Relaxed structures: amorphous SiO2/HfO2 with an oxide layer of 75% Rb and 25% La

Each slab has the added oxide between SiO2 below and HfO2 above. Learned potentials melted, quenched and relaxed it. DFT then relaxed only its middle, for up to 12 steps.

A slab (Hf24La2O102Rb6Si24), relaxed in r2SCAN:
158
Lattice="10.5 0 0 0 10.5 0 0 0 29" pbc="T T F"
O 2.104 0.169 5.143
O 1.002 2.716 5.081
O 2.278 7.878 5.102
O 9.487 4.816 5.198
O 1.642 5.239 5.209
O 3.65 2.209 5.346
O 10.461 9.365 5.405
Si 0.465 4.179 5.623
Si 2.14 1.703 5.695
Si 1.547 9.244 5.684
O 6.905 5.936 5.846
O 4.192 6.049 5.788
Si 2.596 6.413 5.807
O 9.032 7.354 5.788
O 7.857 9.764 5.751
O 5.622 3.816 5.945
O 6.033 1.217 6.117
Si 8.516 5.862 6.059
Si 9.152 8.893 6.217
Si 4.952 2.414 6.293
Si 5.515 5.344 6.46
Si 6.982 0.121 6.82
O 0.287 3.91 7.213
O 2.01 1.713 7.331
O 1.738 9.137 7.288
O 2.138 6.531 7.362
O 8.753 5.523 7.623
O 6.092 9.52 7.65
O 8.085 0.843 7.803
O 4.447 2.524 7.844
O 9.304 9.105 7.852
O 5.449 5.414 8.096
O 3.814 0.083 8.211
Si 2.284 7.912 8.185
Si 9.769 4.477 8.313
Si 3.244 1.565 8.374
O 3.886 8.082 8.433
Si 4.805 9.402 8.621
Si 9.068 10.438 8.838
O 8.852 3.395 9.083
O 0.118 5.309 9.384
O 10.423 0.633 9.517
O 1.431 7.823 9.527
Si 5.342 5.185 9.733
O 2.715 2.106 9.776
Rb 7.937 7.406 9.93
O 5.424 9.515 10.083
O 4.177 4.165 10.205
O 6.848 4.723 10.245
O 8.575 9.898 10.26
Si 8.098 3.689 10.498
O 5.005 6.589 10.464
Si 2.965 3.3 10.843
Si 0.271 5.026 10.961
Si 10.302 0.103 11.138
O 7.532 2.348 11.115
Si 1.298 7.824 11.135
O 1.602 4.14 11.17
O 9.313 4.386 11.424
O 0.336 9.059 11.518
O 0.43 6.496 11.627
O 2.789 7.67 11.725
Si 5.202 9.799 11.659
O 3.769 0.012 11.825
O 1.184 0.901 11.788
Si 4.303 7.001 11.941
O 6.46 0.167 12.175
O 3.316 2.525 12.222
O 9.215 0.687 12.272
Si 7.677 1.265 12.33
O 5.207 8.34 12.378
Si 2.636 0.994 12.511
O 4.384 5.837 12.959
O 7.419 1.92 13.726
O 2.674 0.857 14.093
La 5.144 2.416 14.537
Rb 10.42 2.135 14.604
Rb 6.49 6.37 14.627
Rb 10.014 6.515 14.595
Rb 3.009 5.595 15.387
Rb 7.859 10.188 15.436
O 5.548 4.19 15.728
O 0.413 4.39 15.719
La 3.151 9.402 15.793
O 1.176 8.097 15.876
O 5.221 0.861 15.973
O 4.778 7.775 16.091
O 9.628 6.303 17.426
O 6.949 2.524 17.648
O 9.628 2.461 17.552
Hf 0.334 4.378 17.61
O 6.904 6.223 17.573
O 9.653 9.74 17.558
O 1.619 2.526 17.696
Hf 5.839 4.355 17.72
O 1.62 6.101 17.749
O 1.737 9.882 17.708
Hf 0.403 7.9 17.756
O 6.83 9.58 17.765
O 4.35 9.697 17.782
Hf 5.527 7.867 17.97
Hf 5.543 0.943 18.067
O 4.453 2.888 18.1
Hf 0.27 0.892 18.168
O 4.401 5.685 18.199
Hf 8.295 6.202 19.105
Hf 8.266 2.648 19.175
O 9.385 4.42 19.183
Hf 8.241 9.593 19.224
Hf 2.865 2.554 19.255
Hf 2.852 6.232 19.29
O 9.405 7.92 19.348
Hf 3.002 9.665 19.302
O 4.098 7.898 19.428
O 4.1 0.891 19.542
O 9.376 0.873 19.578
O 6.861 4.371 19.607
O 1.586 7.954 19.599
O 6.862 0.889 19.683
O 1.916 4.368 19.687
O 6.886 7.852 19.691
O 1.583 0.903 19.756
O 2.796 2.645 21.368
O 8.043 2.641 21.356
O 2.799 6.143 21.375
O 8.046 6.148 21.358
O 2.796 9.638 21.368
O 8.044 9.64 21.363
O 0.271 2.644 21.558
O 5.516 2.634 21.556
O 0.272 6.14 21.562
O 5.521 6.137 21.565
O 0.27 9.642 21.556
O 5.519 9.634 21.562
Hf 1.387 0.891 21.848
Hf 6.633 0.886 21.845
Hf 6.632 4.386 21.84
Hf 1.389 4.392 21.856
Hf 1.39 7.891 21.853
Hf 6.638 7.887 21.85
Hf 9.299 2.64 22.942
Hf 9.299 6.14 22.945
Hf 9.302 9.641 22.945
Hf 4.052 2.633 22.953
Hf 4.055 6.134 22.958
Hf 4.051 9.632 22.953
O 2.76 0.89 23.319
O 8.008 0.896 23.314
O 2.76 4.385 23.331
O 8.007 4.393 23.307
O 2.76 7.892 23.33
O 8.009 7.892 23.324
O 5.203 0.883 23.378
O 10.449 0.891 23.37
O 5.203 4.38 23.375
O 10.447 4.389 23.377
O 5.203 7.882 23.38
O 10.449 7.892 23.371

A slab (Hf24La2O102Rb6Si24), relaxed in r2SCAN:
158
Lattice="10.5 0 0 0 10.5 0 0 0 30" pbc="T T F"
O 3.56 4.599 5.407
O 1.228 3.155 5.609
O 5.62 2.829 5.733
O 6.222 5.467 5.661
O 1.014 5.761 5.759
O 0.452 0.403 6.004
O 6.392 0.08 6.117
Si 5.069 4.354 6.053
Si 2.032 4.522 6.058
O 8.871 6.285 6.074
O 6.923 8.059 6.182
O 0.21 8.219 6.264
Si 7.275 6.494 6.416
Si 0.953 1.858 6.57
Si 10.4 6.647 6.561
Si 6.131 1.59 6.685
Si 10.399 9.663 6.937
Si 7.186 9.444 6.996
O 8.786 9.761 7.107
O 2.431 1.623 7.18
O 7.603 1.926 7.244
O 10.278 2.245 7.624
O 4.848 4.446 7.66
O 2.263 4.556 7.67
O 5.017 1.381 7.838
O 8.531 4.134 8
O 7.056 6.276 8.007
Si 8.781 2.547 8.132
O 0.083 6.417 8.171
Si 3.51 1.493 8.372
O 0.661 9.747 8.382
O 6.623 9.384 8.532
Si 3.548 4.322 8.629
Si 7.683 5.137 8.938
O 3.064 0.186 9.181
O 3.448 2.837 9.277
O 8.456 2.079 9.607
Si 1.664 9.998 9.642
Si 10.341 6.191 9.693
O 3.596 5.448 9.764
O 4.765 7.831 9.829
O 8.949 5.596 9.933
Si 6.216 8.593 9.941
O 6.705 4.813 10.149
O 1.909 8.508 10.144
O 7.224 7.434 10.51
O 1.105 0.425 10.838
Si 4.206 6.592 10.755
O 0.756 6.385 10.907
Si 8.659 1.494 11.084
O 6.132 9.766 11.063
O 8.755 10.35 11.122
Si 6.921 5.997 11.398
Si 1.638 7.687 11.536
O 9.985 2.261 11.605
O 5.342 6.124 11.784
O 3.077 7.022 11.818
O 7.332 1.504 12.046
Si 0.744 1.348 12.116
Si 7.345 10.284 12.066
O 7.836 5.698 12.607
O 1.019 8.493 12.694
O 2.014 2.152 12.757
Rb 3.656 9.674 13.254
O 7.355 9.624 13.468
O 0.266 0.825 13.607
Si 1.321 1.985 14.323
Rb 8.598 3.654 14.419
Rb 9.864 8.913 14.638
O 0.708 3.271 14.925
Rb 6.849 7.16 14.97
O 2.326 1.147 15.292
Rb 6.296 0.659 15.502
O 4.934 8.841 15.487
O 2.305 9.053 15.889
Si 2.134 0.068 16.52
Rb 2.157 4.882 16.642
Si 3.837 8.883 16.596
O 8.65 0.343 17.058
O 7.264 2.82 17.105
O 3.641 10.49 17.242
O 0.837 0.29 17.41
O 7.225 5.973 17.435
O 4.548 3.763 17.6
O 0.418 7.744 17.692
O 3.882 7.769 17.742
O 8.074 8.414 17.877
Hf 6.345 4.335 17.976
Hf 9.774 9.377 18.05
Hf 8.007 1.534 18.433
La 4.105 1.979 19.054
O 9.499 2.723 19.102
O 2.002 3.091 19.158
Hf 7.688 7.025 19.162
O 6.246 0.703 19.251
O 2.354 5.722 19.317
O 9.305 5.846 19.281
O 5.675 6.129 19.483
Hf 0.593 6.859 19.473
O 9.421 0.26 19.551
O 2.322 0.484 19.622
Hf 0.649 1.682 19.75
Hf 3.817 7.178 19.657
O 6.771 3.661 19.844
O 9.844 8.352 20
O 2.046 8.156 20.219
O 4.444 8.889 20.519
O 7.371 8.727 20.651
O 4.106 3.598 20.854
Hf 2.221 4.318 20.859
Hf 5.984 10.181 20.947
La 9.162 4.211 20.986
Hf 5.683 4.891 21.131
O 0.687 2.988 21.244
Hf 2.585 9.849 21.153
Hf 9.142 9.707 21.285
O 0.662 5.748 21.367
O 0.587 0.205 21.501
O 4.187 0.697 21.494
O 7.484 5.872 21.482
O 4.036 6.108 21.483
O 7.704 0.681 21.557
O 2.349 2.54 23.11
O 5.852 2.543 23.108
O 9.343 2.546 23.112
O 2.365 7.789 23.104
O 5.859 7.792 23.104
O 9.351 7.794 23.11
O 2.354 0.014 23.299
O 5.858 0.017 23.298
O 9.356 0.016 23.302
O 2.358 5.262 23.303
O 5.858 5.264 23.306
O 9.358 5.268 23.313
Hf 0.605 1.13 23.593
Hf 4.106 1.131 23.588
Hf 7.606 1.135 23.591
Hf 0.61 6.377 23.593
Hf 4.109 6.38 23.59
Hf 7.606 6.383 23.596
Hf 2.356 3.793 24.696
Hf 5.854 3.794 24.696
Hf 9.353 3.795 24.7
Hf 2.36 9.042 24.688
Hf 5.859 9.045 24.688
Hf 9.357 9.046 24.693
O 0.6 2.498 25.066
O 4.105 2.5 25.063
O 7.599 2.501 25.068
O 0.61 4.94 25.125
O 4.104 4.943 25.121
O 7.604 4.945 25.125
O 0.615 7.748 25.06
O 4.113 7.751 25.061
O 7.603 7.753 25.068
O 0.608 10.189 25.119
O 4.107 10.193 25.113
O 7.609 10.195 25.116

A slab (Hf24La2O102Rb6Si24), relaxed in r2SCAN:
158
Lattice="10.5 0 0 0 10.5 0 0 0 29" pbc="T T F"
O 8.038 7.598 5.069
O 9.515 9.741 5.092
O 1.297 8.131 5.155
O 1.598 0.231 5.319
O 1.614 5.299 5.272
O 8.597 4.931 5.455
O 6.602 9.758 5.548
O 2.584 2.646 5.569
Si 8.099 9.102 5.699
Si 0.568 9.525 5.652
O 4.185 0.449 6.03
Si 8.619 6.443 6.033
Si 1.216 6.733 5.995
O 0.085 3.268 6.067
Si 1.607 3.85 6.077
Si 2.69 1.112 6.152
O 10.165 6.702 6.435
Si 9.147 3.828 6.53
O 7.977 2.748 6.696
Si 5.559 10.349 6.688
O 2.138 6.81 7.33
O 8.351 9.051 7.311
O 0.426 9.484 7.278
O 6.371 1.012 7.435
O 7.773 6.522 7.406
O 2.039 4.202 7.595
O 2.243 1.185 7.721
O 9.152 0.88 7.896
Si 7.746 1.691 7.892
O 5.19 9.317 7.92
O 9.245 4.48 8.039
Si 9.56 9.828 8.066
Si 2.451 5.575 8.343
Si 8.066 5.465 8.586
O 4.051 5.562 8.588
O 6.657 4.666 8.665
Si 2.142 1.14 9.314
O 7.495 2.164 9.403
Si 5.214 4.677 9.388
O 4.976 3.031 9.549
Si 4.629 9.737 9.456
O 3.275 0.064 9.577
O 9.573 9.273 9.584
O 1.652 5.658 9.72
O 0.691 0.639 9.795
O 8.609 6.167 9.912
O 5.702 0.344 10.065
Si 6.053 1.948 10.148
O 2.379 2.451 10.236
O 4.21 8.55 10.511
Si 0.137 9.854 10.683
O 5.47 5.316 10.84
O 1.425 8.875 10.852
Rb 9.66 2.799 11.13
Si 1.616 5.662 11.342
Si 9.022 6.316 11.509
Si 2.849 8.458 11.545
O 6.48 2.275 11.668
O 0.035 5.656 11.701
O 2.624 6.842 11.817
Si 2.506 2.695 11.86
O 2.213 4.301 11.999
O 9.975 10.402 12.03
O 7.938 5.185 12.135
Si 6.308 5.465 12.237
O 8.916 7.718 12.173
O 4.01 2.42 12.389
Rb 6.984 9.591 12.413
O 1.534 1.825 12.772
O 6.014 6.878 12.887
O 3.046 9.202 12.942
Si 5.52 2.668 12.962
O 5.731 4.274 13.203
La 0.621 10.467 14.013
O 5.915 1.799 14.196
La 4.188 7.088 14.35
O 1.963 6.626 14.507
Rb 8.185 3.256 14.858
Rb 8.083 7.279 14.935
Rb 3.844 0.434 14.977
Rb 2.321 3.8 15.008
O 10.455 1.47 15.424
O 5.326 8.672 15.543
Si 0.889 6.84 15.638
O 0.222 8.352 15.627
O 10.378 5.558 15.69
O 4.663 5.447 15.857
O 3.666 2.678 17.226
O 1.491 6.783 17.233
O 9.095 3.467 17.321
O 9.244 10.31 17.347
Hf 10.396 1.65 17.438
O 6.698 6.917 17.423
O 1.291 10.476 17.416
O 6.56 0.099 17.465
O 1.12 3.402 17.463
Hf 5.519 8.752 17.476
O 6.267 3.444 17.603
O 9.438 6.989 17.646
Hf 10.336 5.049 17.729
Hf 5.306 5.355 17.664
Hf 10.466 8.784 17.754
O 4.08 10.217 17.826
Hf 5.175 1.612 18.007
O 4.185 7.376 18.148
Hf 2.581 3.274 18.88
O 3.685 4.996 18.855
Hf 2.505 0.058 19.018
Hf 7.81 3.433 18.98
Hf 2.538 6.733 18.995
Hf 7.938 10.449 18.989
O 9.007 1.692 19.056
Hf 7.949 6.957 19.051
O 8.983 5.121 19.252
O 1.505 8.635 19.328
O 9.128 8.762 19.337
O 1.219 1.648 19.388
O 1.202 5.172 19.404
O 6.551 8.703 19.404
O 3.797 1.669 19.499
O 6.529 1.685 19.527
O 6.51 5.252 19.482
O 2.417 3.422 21.12
O 7.67 3.421 21.124
O 2.42 6.921 21.117
O 7.672 6.92 21.123
O 2.42 10.422 21.118
O 7.67 10.421 21.122
O 5.14 3.419 21.314
O 10.39 3.422 21.315
O 5.144 6.92 21.314
O 10.391 6.922 21.314
O 5.142 10.422 21.315
O 10.391 10.421 21.311
Hf 1.006 1.673 21.601
Hf 6.257 1.672 21.607
Hf 1.005 5.173 21.601
Hf 6.257 5.17 21.605
Hf 1.007 8.671 21.599
Hf 6.258 8.671 21.604
Hf 3.669 3.419 22.705
Hf 8.92 3.421 22.708
Hf 3.67 6.92 22.701
Hf 8.921 6.921 22.707
Hf 3.67 10.42 22.704
Hf 8.923 10.42 22.705
O 2.375 1.673 23.076
O 4.817 1.67 23.131
O 7.626 1.673 23.082
O 10.068 1.669 23.128
O 2.374 5.176 23.075
O 4.815 5.169 23.127
O 7.624 5.173 23.081
O 10.067 5.172 23.129
O 2.376 8.674 23.074
O 4.817 8.669 23.127
O 7.626 8.674 23.08
O 10.069 8.671 23.127

A slab (Hf24La2O102Rb6Si24), relaxed in r2SCAN:
158
Lattice="10.5 0 0 0 10.5 0 0 0 30" pbc="T T F"
O 3.55 8.438 5.411
O 6.117 7.909 5.473
O 8.722 7.001 5.644
O 0.806 8.001 5.606
O 2.307 5.9 5.852
Si 2.321 7.546 6.033
O 5.354 0.035 6.07
O 6.654 5.325 6.114
Si 4.986 8.916 6.098
Si 7.18 6.887 6.203
O 6.625 2.439 6.475
Si 10.06 7.42 6.51
O 7.717 10.283 6.939
Si 6.469 0.862 6.995
O 0.992 3.598 7.046
Si 6.401 3.985 7.056
Si 1.484 5.181 7.101
O 0.138 6.085 7.271
O 4.889 4.062 7.626
O 2.421 7.739 7.648
O 9.618 8.591 7.561
O 7.299 7.582 7.689
O 4.834 8.659 7.704
Si 8.091 9.01 7.926
O 7.447 4.266 8.255
O 2.571 5.163 8.327
Si 1.266 2.675 8.381
O 0.709 1.144 8.494
Si 3.432 8.661 8.498
O 2.777 10.134 8.491
O 6.251 1.048 8.62
O 2.889 2.609 8.572
Si 3.678 4.028 8.692
Si 1.512 0.074 9.435
O 7.716 9.505 9.42
O 0.628 3.532 9.592
Si 7.483 4.99 9.66
O 8.835 5.82 9.917
O 3.768 8.065 9.922
Si 6.848 0.281 9.982
O 0.637 9.307 10.002
O 6.188 5.886 10.114
O 4.182 4.28 10.216
O 7.474 3.75 10.703
O 2.005 0.792 10.782
O 7.906 1.089 10.923
O 5.607 10.389 10.93
Si 5.042 5.299 11.124
Si 0.621 3.589 11.199
Si 9.433 5.99 11.419
Si 0.547 8.514 11.44
Si 3.416 7.825 11.459
O 0.264 5.103 11.643
O 9.752 7.547 11.583
O 1.843 7.555 11.592
O 9.941 2.604 11.656
O 2.047 3.149 11.84
O 4.177 6.445 11.859
Si 2.392 1.572 12.149
Si 8.692 1.729 12.18
Si 7.325 4.143 12.263
O 5.77 4.597 12.434
O 3.896 9.046 12.369
Si 4.895 10.378 12.425
O 3.93 1.224 12.461
O 8.306 5.442 12.506
O 0.515 9.44 12.714
O 7.733 2.796 13.04
O 9.281 0.726 13.266
O 1.446 1.215 13.399
O 5.827 10.269 13.669
Si 0.255 0.147 13.782
Rb 4.907 6.538 14.802
O 0.213 10.255 15.282
Rb 9.772 7.707 15.369
Rb 8.948 2.3 15.791
La 5.84 9.702 16.072
O 6.843 7.462 16.468
O 3.911 8.385 16.581
O 7.828 0.036 16.698
Rb 2.679 4.352 16.883
O 0.363 3.438 17.105
O 1.561 6.81 17.313
Rb 1.868 0.254 17.414
O 9.166 5.886 17.736
O 4.898 0.379 17.797
O 9.325 8.418 18.103
Hf 7.634 7.054 18.177
Hf 3.208 7.638 18.187
Rb 5.501 3.044 18.515
Hf 8.581 10.308 18.466
O 4.299 6.055 18.65
Hf 0.123 6.865 18.715
O 9.713 1.416 18.785
Hf 0.19 3.207 18.94
O 7.091 1.009 19.284
O 1.898 2.258 19.316
O 6.914 8.796 19.256
O 6.813 5.547 19.398
O 1.494 8.315 19.366
O 0.992 5.163 19.514
Hf 5.368 10.404 19.66
O 3.916 8.945 19.761
O 9.137 3.803 20.345
O 8.891 6.976 20.42
Hf 5.041 5.622 20.546
O 4.362 1.318 20.566
O 9.065 9.965 20.636
O 3.707 4.135 20.741
La 8.311 1.678 21.051
Hf 2.591 1.861 21.113
Hf 7.994 5.22 21.089
Hf 2.394 8.599 21.129
Hf 2.068 5.235 21.21
O 3.56 6.782 21.19
Hf 7.77 8.631 21.174
O 1.728 0.028 21.532
O 6.491 3.889 21.517
O 6.475 10.223 21.611
O 1.251 3.426 21.713
O 6.458 6.864 21.651
O 1.121 7.035 21.701
O 2.468 1.74 23.302
O 7.718 1.737 23.3
O 2.469 5.229 23.301
O 7.718 5.234 23.3
O 2.472 8.73 23.296
O 7.724 8.732 23.3
O 5.189 1.734 23.494
O 10.438 1.732 23.491
O 5.19 5.232 23.497
O 10.44 5.231 23.491
O 5.195 8.731 23.489
O 10.444 8.733 23.499
Hf 1.059 3.483 23.783
Hf 6.308 3.483 23.783
Hf 1.059 6.981 23.779
Hf 6.31 6.982 23.782
Hf 1.055 10.484 23.781
Hf 6.307 10.484 23.777
Hf 3.721 1.732 24.887
Hf 8.97 1.733 24.885
Hf 3.721 5.23 24.888
Hf 8.972 5.232 24.886
Hf 3.724 8.73 24.88
Hf 8.971 8.731 24.888
O 2.425 3.49 25.261
O 4.869 3.479 25.312
O 7.676 3.49 25.258
O 10.119 3.48 25.309
O 2.428 6.983 25.251
O 4.87 6.984 25.309
O 7.678 6.984 25.258
O 10.12 6.98 25.308
O 2.424 10.485 25.252
O 4.865 10.479 25.302
O 7.672 10.486 25.253
O 10.115 10.484 25.31

A slab (Hf24La2O102Rb6Si24), relaxed in r2SCAN:
158
Lattice="10.5 0 0 0 10.5 0 0 0 29" pbc="T T F"
O 10.174 3.996 5.066
O 0.719 6.55 5.134
O 10.313 9.225 5.226
O 7.575 3.194 5.368
O 2.319 4.42 5.444
O 6.128 1.006 5.544
O 9.475 1.37 5.457
O 4.923 3.544 5.718
Si 0.816 5 5.698
Si 9.132 2.937 5.774
Si 0.765 8.012 5.837
O 2.261 8.677 5.897
Si 6.217 2.586 6.045
O 4.152 6.164 5.986
Si 10.264 0.127 6.111
O 5.412 8.695 6.12
Si 3.755 4.588 6.217
O 3.888 0.28 6.297
O 1.303 0.606 6.327
Si 5.433 10.312 6.438
Si 2.505 10.096 6.699
Si 4.936 7.294 6.863
O 0.504 5.069 7.296
O 6.242 6.45 7.31
O 9.269 3.171 7.378
O 0.287 7.834 7.382
O 9.679 10.195 7.574
O 6.409 2.52 7.67
O 8.171 8.088 7.731
O 3.454 4.271 7.781
O 6.099 10.469 7.921
Si 9.619 8.668 8.131
Si 9.75 4.507 8.163
O 4.032 7.667 8.167
O 8.523 5.543 8.29
Si 7.463 6.754 8.303
O 2.544 9.824 8.292
Si 6.594 1.3 8.731
Rb 1.224 1.98 8.938
Si 3.421 8.75 9.166
O 8.055 1.151 9.34
Si 3.431 4.448 9.41
O 9.937 3.981 9.692
O 10.113 8.714 9.702
O 7.01 7.059 9.833
O 3.524 2.845 9.853
O 4.928 5.023 9.854
O 5.674 1.453 10.044
O 2.167 5.104 9.991
O 4.515 9.577 10.066
O 7.376 4.074 10.22
O 2.963 7.857 10.474
O 10.093 0.658 10.617
Si 8.559 1.063 10.88
Si 4.496 2.132 10.905
Si 5.989 4.465 10.932
Si 0.146 9.69 10.934
Si 8.853 3.967 10.964
O 1.712 10.046 11.072
Si 6.751 7.076 11.435
Si 4.133 8.644 11.371
O 8.663 2.471 11.63
O 5.27 3.279 11.79
O 5.375 7.8 11.844
O 7.852 10.415 11.769
O 3.615 1.236 11.875
Rb 0.998 6.443 11.935
O 6.421 5.593 12.014
O 9.226 4.983 12.088
O 7.929 7.774 12.225
O 10.047 9.129 12.326
Si 2.533 0.135 12.419
O 3.53 9.325 12.677
Si 8.453 9.219 12.763
O 1.693 0.521 13.649
Rb 4.628 5.426 14.292
O 8.044 9.482 14.254
La 9.274 5.201 14.619
O 0.459 6.496 14.881
Rb 7.621 1.827 15.077
Rb 2.499 8.68 15.143
Rb 2.494 2.582 15.178
O 10.292 3.425 15.598
O 8.298 7.022 15.747
O 5.455 7.497 15.791
O 5.544 3.584 15.896
Hf 7.155 8.596 15.97
O 6.083 10.382 16.203
La 10.348 7.07 17.143
O 3.713 5.357 17.442
O 1.1 9.084 17.439
O 8.827 9.251 17.39
O 1.259 1.689 17.471
O 8.96 4.946 17.451
O 1.133 5.12 17.467
O 9.116 1.714 17.601
Hf 10.459 3.487 17.569
O 3.767 8.894 17.6
O 4.136 1.797 17.694
Hf 5.087 3.778 17.713
Hf 4.854 7.056 17.694
Hf 5.077 10.477 17.881
Hf 0.022 0.156 17.983
O 6.367 8.407 18.067
O 6.169 5.637 18.261
O 6.722 3.266 18.782
O 6.676 0.243 19.097
Hf 2.58 1.847 19.149
Hf 7.904 5.138 19.081
Hf 2.362 5.271 19.087
Hf 7.958 1.816 19.21
O 1.359 7.077 19.215
Hf 2.405 8.806 19.161
Hf 7.908 8.951 19.168
O 1.347 3.467 19.307
O 8.721 7.059 19.441
O 1.343 0.107 19.496
O 3.87 0.031 19.65
O 9.152 3.525 19.645
O 3.861 3.616 19.577
O 3.906 7.112 19.575
O 9.211 0.036 19.651
O 2.709 1.819 21.274
O 7.96 1.821 21.279
O 2.7 5.304 21.277
O 7.95 5.305 21.279
O 2.708 8.808 21.276
O 7.96 8.808 21.277
O 5.234 1.814 21.471
O 10.483 1.81 21.469
O 5.226 5.313 21.478
O 10.477 5.307 21.473
O 5.23 8.809 21.472
O 10.484 8.805 21.465
Hf 4.119 0.063 21.76
Hf 9.37 0.057 21.759
Hf 4.113 3.561 21.764
Hf 9.36 3.557 21.764
Hf 4.113 7.06 21.764
Hf 9.365 7.056 21.761
Hf 1.451 1.81 22.857
Hf 6.702 1.813 22.861
Hf 1.446 5.305 22.86
Hf 6.697 5.31 22.864
Hf 1.45 8.805 22.856
Hf 6.7 8.81 22.858
O 2.741 0.062 23.225
O 7.993 0.062 23.225
O 2.737 3.559 23.235
O 7.987 3.561 23.24
O 2.738 7.058 23.232
O 7.99 7.058 23.23
O 0.302 0.055 23.284
O 5.553 0.061 23.287
O 0.296 3.557 23.29
O 5.546 3.561 23.293
O 0.298 7.058 23.289
O 5.548 7.065 23.294

A slab (Hf24La2O102Rb6Si24), relaxed in r2SCAN:
158
Lattice="10.5 0 0 0 10.5 0 0 0 30" pbc="T T F"
O 3.506 0.895 5.44
O 6.03 0.002 5.567
O 0.724 1.404 5.59
O 8.492 1.073 5.668
O 3.828 8.836 5.879
Si 4.524 10.298 6.103
Si 2.151 1.126 6.323
Si 9.848 1.529 6.447
O 1.508 7.546 6.44
Si 7.138 0.727 6.513
O 7.426 4.479 6.496
O 4.62 3.964 6.552
O 1.972 4.996 6.649
O 9.909 5.659 6.73
O 9.697 3.078 6.854
Si 2.565 8.672 6.923
O 1.912 10.171 7.045
O 6.497 2.115 7.083
Si 0.924 6.165 7.114
O 2.488 2.455 7.219
Si 6.124 3.7 7.155
Si 3.104 3.962 7.219
Si 8.919 4.444 7.202
O 4.598 0.019 7.741
O 7.571 10.186 7.696
O 9.974 0.565 7.76
O 3.237 8.404 8.398
Si 8.942 10.105 8.579
O 6.092 4.233 8.698
O 3.309 4.565 8.684
O 0.801 6.593 8.683
O 8.658 4.427 8.821
O 9.435 8.549 8.813
Si 4.135 9.627 9.026
Si 7.304 4.328 9.749
Si 10.383 7.461 9.735
O 5.474 9.269 9.845
Rb 0.907 2.011 9.867
O 8.824 0.329 10.018
O 3.148 10.445 10.039
Si 3.132 4.805 10.265
O 7.494 2.918 10.53
O 1.514 4.78 10.586
O 3.991 6.122 10.559
O 9.73 6.236 10.586
O 7.091 5.455 10.864
O 0.697 8.22 10.914
O 3.807 3.559 11.051
Si 0.136 5.151 11.411
O 9.796 3.735 11.497
Si 5.761 9.257 11.456
Si 8.61 0.101 11.621
Si 3.166 0.072 11.679
O 7.241 9.777 11.822
Si 8.357 3.062 11.901
O 2.672 1.547 12.049
O 5.488 7.792 11.97
Si 4.374 6.59 12.087
O 9.913 9.931 12.222
O 4.684 10.267 12.164
O 8.537 1.532 12.395
Si 0.672 8.903 12.438
O 2.115 9.645 12.424
Si 3.473 2.899 12.511
Si 6.986 5.491 12.547
O 5.334 5.441 12.834
O 0.495 5.667 12.877
O 3.079 6.924 12.856
O 7.543 3.941 12.972
O 2.376 3.851 13.226
O 7.755 6.592 13.302
O 4.616 2.583 13.556
Si 1.304 4.827 14.037
O 0.484 8.432 13.963
O 0.182 3.813 14.638
Rb 7.192 1.715 15.013
Rb 3.759 7.765 15.081
La 4.198 4.298 15.241
O 2.139 5.566 15.159
O 0.311 0.718 15.473
Rb 8.581 5.908 15.713
Hf 0.307 9.257 15.824
Rb 3.474 0.699 15.886
Hf 0.254 2.555 16.155
O 5.181 2.599 16.628
O 2.197 3.095 16.609
O 9.208 8.546 16.633
O 5.607 5.227 16.669
O 1.924 8.592 16.707
O 8.934 3.195 16.771
Rb 5.869 8.315 17.592
Hf 5.627 3.748 18.091
O 0.37 10.066 18.181
O 0.353 2.512 18.274
O 3.702 9.969 18.433
O 7.601 10.312 18.37
Hf 2.079 3.646 18.549
O 0.418 4.998 18.495
O 3.855 4.608 18.557
O 7.396 4.619 18.634
Hf 9.086 8.963 18.645
Hf 9.196 3.737 18.698
Hf 2.003 8.861 18.728
O 8.08 7.325 19.034
O 5.622 1.905 19.411
O 2.515 7.047 19.479
O 0.194 7.927 19.536
O 2.641 2.09 19.619
O 8.684 2.241 19.877
O 5.508 7.057 19.872
Hf 4.026 0.623 20.014
La 0.372 1.025 20.031
Hf 7.258 0.758 20.052
Hf 4.001 5.876 20.187
Hf 7.207 5.988 20.15
Hf 0.558 6.117 20.151
O 9.226 5.047 20.534
O 5.626 4.619 20.632
O 2.092 4.731 20.597
O 2.221 9.96 20.564
O 9.007 10.001 20.564
O 5.665 10.075 20.669
O 0.396 0.685 22.267
O 3.891 0.683 22.271
O 7.394 0.684 22.273
O 0.397 5.934 22.263
O 3.882 5.935 22.264
O 7.387 5.934 22.259
O 0.396 3.408 22.466
O 3.894 3.407 22.464
O 7.398 3.409 22.461
O 0.39 8.659 22.459
O 3.889 8.659 22.465
O 7.391 8.658 22.456
Hf 5.644 4.524 22.745
Hf 9.147 4.523 22.748
Hf 2.144 4.525 22.752
Hf 2.14 9.776 22.752
Hf 5.641 9.776 22.755
Hf 9.142 9.776 22.751
Hf 0.39 7.19 23.849
Hf 3.887 7.186 23.849
Hf 7.389 7.188 23.844
Hf 0.396 1.937 23.855
Hf 3.895 1.938 23.855
Hf 7.397 1.941 23.855
O 2.143 0.645 24.227
O 5.644 0.646 24.228
O 9.149 0.645 24.225
O 2.141 5.896 24.225
O 5.637 5.895 24.214
O 9.14 5.898 24.215
O 2.147 3.088 24.282
O 5.648 3.088 24.274
O 9.145 3.088 24.282
O 2.136 8.338 24.278
O 5.642 8.335 24.277
O 9.137 8.338 24.276
